Relaxed structures: Cmcm LaRh(111) on F-43m InAs(110)

3 cells of LaRh(111) on 4 of InAs(110), with [11-2] along [1-1-2]; the film is strained by +2.7% and +0.6% in the plane and −1.6% along its normal. The learned potential PET-MAD placed the film on the substrate, for up to three pairs of terminations. DFT then relaxed up to 6 Å on each side of the interface, with the rest of the substrate held and the rest of the film rigid, and the same atoms of each slab alone.

The strained slab of Cmcm LaRh(111) alone (30 La and 30 Rh atoms), relaxed in r2SCAN+rVV10:
60
Lattice="4.3047 6.0877 0 -12.914 6.0877 0 0 0 25.6" pbc="T T F"
La -7.186 3.518 7.041
La -1.434 3.528 7.047
La -8.613 9.605 7.045
Rh -4.581 4.152 7.219
Rh 1.166 4.159 7.209
Rh -6.009 10.239 7.212
La -11.454 7.031 7.719
La -5.713 7.028 7.721
La 0.028 7.038 7.722
Rh -8.679 6.524 7.871
Rh -2.938 6.524 7.872
Rh 2.807 6.527 7.872
Rh -7.034 4.758 9.495
Rh -1.294 4.764 9.502
Rh -8.47 10.847 9.499
La -4.18 4.224 9.831
La 1.559 4.223 9.826
La -5.617 10.309 9.827
La -1.29 1.621 10.325
La -8.466 7.707 10.325
La -2.725 7.71 10.324
Rh -11.325 7.148 10.546
Rh -5.585 7.147 10.547
Rh 0.156 7.148 10.546
Rh -9.83 5.548 12.371
Rh -4.091 5.548 12.371
Rh 1.649 5.548 12.371
La -6.958 4.977 12.505
La -1.219 4.977 12.505
La -8.393 11.065 12.505
La -4.079 2.396 13.121
La 1.66 2.396 13.121
La -5.514 8.484 13.121
Rh -1.207 1.825 13.255
Rh -8.381 7.913 13.255
Rh -2.642 7.913 13.255
Rh -12.505 6.239 15.016
Rh -6.766 6.239 15.016
Rh -1.026 6.239 15.016
La -9.639 5.735 15.205
La -3.899 5.735 15.205
La 1.84 5.735 15.205
La -0.993 3.076 15.651
La -8.167 9.163 15.651
La -2.428 9.164 15.651
Rh -3.838 2.6 15.975
Rh -11.012 8.688 15.975
Rh -5.273 8.688 15.975
Rh -9.185 6.953 17.628
Rh -3.446 6.954 17.628
Rh 2.294 6.953 17.628
La -12.136 6.475 17.824
La -6.397 6.475 17.824
La -0.657 6.475 17.824
Rh -5.906 3.253 18.217
Rh -0.167 3.253 18.217
Rh -7.341 9.341 18.217
La -3.429 3.806 18.463
La 2.311 3.806 18.463
La -4.864 9.893 18.463
